Relaxed structures: Fm-3m NiO(100) on Fdd2 Sr3P4(110)

4 cells of NiO(100) on 1 of Sr3P4(110), with [011] along [001]; the film is strained by −0.6% and −4.2% in the plane and +1.4% along its normal. The learned potential PET-MAD placed the film on the substrate, for up to three pairs of terminations. DFT then relaxed up to 6 Å on each side of the interface, with the rest of the substrate held and the rest of the film rigid, and the same atoms of each slab alone.

The interface (72 Ni, 72 O, 32 P and 24 Sr atoms), relaxed in r2SCAN+rVV10:
200
Lattice="5.837 0 0 0 11.2349 0 0 0 56" pbc="T T F"
P 1.218 2.711 7.586
Sr 0.048 0.093 8.364
Sr 1.423 5.525 8.399
P 1.481 8.572 9.138
P 2.832 10.353 9.172
P 5.675 3.039 9.258
Sr 2.848 2.288 10.087
Sr 4.361 8.088 10.345
P 2.929 5.511 10.95
P 1.447 7.202 10.991
P 5.812 1.627 11.096
Sr 0.012 4.585 11.984
Sr 1.481 10.211 11.998
P 1.431 1.933 12.771
P 4.322 9.467 13.052
Sr 4.386 1.211 13.765
Sr 2.927 6.787 13.816
P 5.782 5.913 14.749
P 2.909 9.78 14.744
P 4.368 4.193 14.769
Sr 1.438 3.446 15.646
Sr 5.815 9.064 15.646
P 5.782 0.98 16.542
P 4.368 2.7 16.522
P 2.909 8.348 16.547
Sr 2.927 0.106 17.475
Sr 4.386 5.682 17.526
P 4.322 8.661 18.239
P 1.404 4.935 18.563
Sr 0.008 2.255 19.327
Sr 1.467 7.914 19.277
P 2.863 1.381 20.261
P 5.828 5.248 20.255
P 1.45 10.896 20.28
Sr 2.897 4.532 21.157
Sr 4.356 10.149 21.157
P 1.45 9.403 22.034
P 5.828 3.816 22.059
P 2.863 7.682 22.053
Sr 1.467 1.15 23.037
Sr 0.008 6.809 22.987
P 1.412 4.138 23.755
P 4.313 0.436 24.076
Sr 4.407 3.384 24.884
Sr 2.935 8.989 24.88
P 2.85 0.767 25.774
P 4.358 6.371 25.87
P 5.833 8.064 25.919
Sr 1.416 5.495 26.552
Sr 5.743 0.075 26.724
P 2.72 10.569 27.561
P 4.307 4.998 27.714
P 5.697 3.269 27.841
Sr 2.806 2.33 28.655
Sr 4.475 7.978 28.658
P 4.161 10.861 29.202
O 2.216 2.336 31.144
O 5.104 7.941 31.128
Ni 3.681 0.85 31.233
Ni 3.648 9.471 31.231
Ni 0.705 3.725 31.283
O 2.21 7.949 31.282
Ni 0.726 0.93 31.433
O 5.094 2.328 31.406
Ni 3.674 3.744 31.425
O 2.186 5.13 31.375
O 5.111 5.146 31.421
Ni 0.742 6.535 31.375
Ni 3.638 6.515 31.4
Ni 0.743 9.36 31.413
O 2.141 10.769 31.514
O 5.179 10.756 31.596
Ni 2.193 2.336 33.444
O 0.741 3.738 33.436
O 0.722 6.573 33.44
Ni 2.197 7.967 33.44
Ni 5.099 7.967 33.445
O 0.743 0.961 33.507
O 3.634 0.956 33.515
Ni 5.099 2.335 33.461
O 3.632 3.749 33.473
Ni 5.115 5.142 33.469
Ni 2.178 5.151 33.454
O 3.654 6.564 33.455
O 0.727 9.336 33.497
O 3.651 9.337 33.493
Ni 2.197 10.765 33.504
Ni 5.099 10.77 33.545
Ni 0.729 0.952 35.593
Ni 3.642 0.953 35.588
O 2.183 2.361 35.578
O 5.106 2.36 35.59
Ni 0.727 3.754 35.57
Ni 3.644 3.755 35.581
O 2.184 5.163 35.572
O 5.105 5.161 35.576
Ni 0.727 6.566 35.574
Ni 3.644 6.564 35.576
O 2.185 7.958 35.581
O 5.105 7.96 35.573
Ni 0.728 9.366 35.589
Ni 3.643 9.367 35.583
O 2.182 10.773 35.606
O 5.107 10.775 35.615
O 0.726 0.956 37.689
O 3.645 0.956 37.689
Ni 2.186 2.36 37.689
Ni 5.104 2.36 37.689
O 0.726 3.764 37.689
O 3.645 3.764 37.689
Ni 2.186 5.169 37.689
Ni 5.104 5.169 37.689
O 0.726 6.573 37.689
O 3.645 6.573 37.689
Ni 2.186 7.978 37.689
Ni 5.104 7.978 37.689
O 0.726 9.382 37.689
O 3.645 9.382 37.689
Ni 2.186 10.786 37.689
Ni 5.104 10.786 37.689
Ni 0.726 0.961 39.793
Ni 3.645 0.961 39.793
O 2.186 2.365 39.793
O 5.104 2.365 39.793
Ni 0.726 3.769 39.793
Ni 3.645 3.769 39.793
O 2.186 5.174 39.793
O 5.104 5.174 39.793
Ni 0.726 6.578 39.793
Ni 3.645 6.578 39.793
O 2.186 7.982 39.793
O 5.104 7.982 39.793
Ni 0.726 9.387 39.793
Ni 3.645 9.387 39.793
O 2.186 10.791 39.793
O 5.104 10.791 39.793
O 0.726 0.966 41.898
O 3.645 0.966 41.898
Ni 2.186 2.37 41.898
Ni 5.104 2.37 41.898
O 0.726 3.774 41.898
O 3.645 3.774 41.898
Ni 2.186 5.179 41.898
Ni 5.104 5.179 41.898
O 0.726 6.583 41.898
O 3.645 6.583 41.898
Ni 2.186 7.987 41.898
Ni 5.104 7.987 41.898
O 0.726 9.392 41.898
O 3.645 9.392 41.898
Ni 2.186 10.796 41.898
Ni 5.104 10.796 41.898
Ni 0.725 0.966 44.035
Ni 3.644 0.966 44.035
O 2.185 2.37 44.015
O 5.103 2.37 44.015
Ni 0.725 3.774 44.035
Ni 3.643 3.774 44.035
O 2.184 5.179 44.015
O 5.103 5.179 44.015
Ni 0.725 6.583 44.035
Ni 3.644 6.583 44.035
O 2.185 7.987 44.015
O 5.103 7.987 44.015
Ni 0.725 9.392 44.035
Ni 3.643 9.392 44.035
O 2.184 10.796 44.015
O 5.103 10.796 44.015
O 0.724 0.966 46.144
O 3.642 0.966 46.144
O 0.724 3.774 46.146
O 3.643 3.774 46.146
O 0.724 6.583 46.144
O 3.642 6.583 46.144
O 0.724 9.392 46.146
O 3.643 9.392 46.146
Ni 2.183 2.37 46.165
Ni 5.101 2.37 46.165
Ni 2.183 5.179 46.165
Ni 5.102 5.179 46.165
Ni 2.183 7.988 46.165
Ni 5.101 7.988 46.165
Ni 2.183 10.796 46.165
Ni 5.102 10.796 46.165
Ni 0.724 0.966 48.292
Ni 3.642 0.966 48.292
O 2.183 2.37 48.301
O 5.102 2.37 48.301
Ni 0.724 3.775 48.293
Ni 3.642 3.775 48.293
O 2.183 5.178 48.301
O 5.102 5.178 48.301
Ni 0.724 6.583 48.292
Ni 3.642 6.583 48.292
O 2.183 7.988 48.301
O 5.102 7.988 48.301
Ni 0.724 9.392 48.293
Ni 3.642 9.392 48.293
O 2.183 10.795 48.301
O 5.102 10.795 48.301

The strained slab of Fm-3m NiO(100) alone (72 Ni and 72 O atoms), relaxed in r2SCAN+rVV10:
144
Lattice="5.837 0 0 0 11.2349 0 0 0 30.24" pbc="T T F"
Ni 0.719 0.923 6.702
Ni 3.637 0.923 6.702
O 2.178 2.33 6.69
O 5.096 2.33 6.69
Ni 0.718 3.732 6.702
Ni 3.637 3.732 6.702
O 2.178 5.139 6.69
O 5.096 5.139 6.69
Ni 0.719 6.54 6.702
Ni 3.637 6.54 6.702
O 2.178 7.948 6.69
O 5.096 7.948 6.69
Ni 0.718 9.349 6.702
Ni 3.637 9.349 6.702
O 2.178 10.757 6.69
O 5.096 10.757 6.69
O 0.719 0.938 8.786
O 3.638 0.938 8.786
Ni 2.179 2.341 8.772
Ni 5.097 2.341 8.772
O 0.719 3.746 8.786
O 3.638 3.747 8.786
Ni 2.178 5.15 8.772
Ni 5.097 5.15 8.772
O 0.719 6.556 8.786
O 3.638 6.555 8.786
Ni 2.179 7.958 8.772
Ni 5.097 7.958 8.772
O 0.719 9.364 8.786
O 3.638 9.364 8.786
Ni 2.178 10.767 8.772
Ni 5.097 10.767 8.772
Ni 0.72 0.937 10.896
Ni 3.639 0.937 10.896
O 2.179 2.341 10.901
O 5.098 2.341 10.901
Ni 0.72 3.746 10.896
Ni 3.639 3.745 10.896
O 2.18 5.15 10.901
O 5.098 5.149 10.901
Ni 0.72 6.554 10.896
Ni 3.639 6.554 10.896
O 2.179 7.958 10.901
O 5.098 7.958 10.901
Ni 0.72 9.363 10.896
Ni 3.639 9.363 10.896
O 2.18 10.767 10.902
O 5.098 10.767 10.901
O 0.721 0.936 13.016
O 3.64 0.936 13.016
Ni 2.18 2.34 13.016
Ni 5.099 2.34 13.016
O 0.721 3.745 13.016
O 3.64 3.745 13.016
Ni 2.18 5.149 13.016
Ni 5.099 5.149 13.016
O 0.721 6.553 13.016
O 3.64 6.553 13.016
Ni 2.18 7.958 13.016
Ni 5.099 7.958 13.016
O 0.721 9.362 13.016
O 3.64 9.362 13.016
Ni 2.18 10.767 13.016
Ni 5.099 10.767 13.016
Ni 0.721 0.941 15.121
Ni 3.64 0.941 15.121
O 2.18 2.345 15.121
O 5.099 2.345 15.121
Ni 0.721 3.75 15.121
Ni 3.64 3.75 15.121
O 2.18 5.154 15.121
O 5.099 5.154 15.121
Ni 0.721 6.558 15.121
Ni 3.64 6.558 15.121
O 2.18 7.963 15.121
O 5.099 7.963 15.121
Ni 0.721 9.367 15.121
Ni 3.64 9.367 15.121
O 2.18 10.771 15.121
O 5.099 10.771 15.121
O 0.721 0.946 17.225
O 3.64 0.946 17.225
Ni 2.18 2.35 17.225
Ni 5.099 2.35 17.225
O 0.721 3.755 17.225
O 3.64 3.755 17.225
Ni 2.18 5.159 17.225
Ni 5.099 5.159 17.225
O 0.721 6.563 17.225
O 3.64 6.563 17.225
Ni 2.18 7.968 17.225
Ni 5.099 7.968 17.225
O 0.721 9.372 17.225
O 3.64 9.372 17.225
Ni 2.18 10.776 17.225
Ni 5.099 10.776 17.225
O 2.179 2.35 19.342
O 5.098 2.35 19.342
O 2.179 5.159 19.343
O 5.098 5.159 19.343
O 2.179 7.968 19.342
O 5.098 7.968 19.342
O 2.179 10.776 19.343
O 5.098 10.776 19.343
Ni 0.72 0.946 19.362
Ni 3.639 0.946 19.362
Ni 0.72 3.755 19.363
Ni 3.638 3.755 19.363
Ni 0.72 6.563 19.362
Ni 3.639 6.563 19.362
Ni 0.72 9.372 19.363
Ni 3.638 9.372 19.363
O 0.719 0.946 21.472
O 3.637 0.946 21.472
Ni 2.178 2.35 21.492
Ni 5.096 2.35 21.492
O 0.719 3.754 21.473
O 3.638 3.754 21.473
Ni 2.178 5.159 21.492
Ni 5.096 5.159 21.492
O 0.719 6.563 21.472
O 3.637 6.563 21.472
Ni 2.178 7.968 21.492
Ni 5.096 7.968 21.492
O 0.719 9.372 21.473
O 3.638 9.372 21.473
Ni 2.178 10.776 21.492
Ni 5.096 10.776 21.492
Ni 0.719 0.946 23.62
Ni 3.637 0.946 23.62
O 2.178 2.35 23.629
O 5.097 2.35 23.629
Ni 0.719 3.755 23.621
Ni 3.637 3.755 23.621
O 2.178 5.158 23.629
O 5.096 5.158 23.629
Ni 0.719 6.563 23.62
Ni 3.637 6.563 23.62
O 2.178 7.968 23.629
O 5.097 7.968 23.629
Ni 0.719 9.373 23.621
Ni 3.637 9.373 23.621
O 2.178 10.776 23.629
O 5.096 10.776 23.629
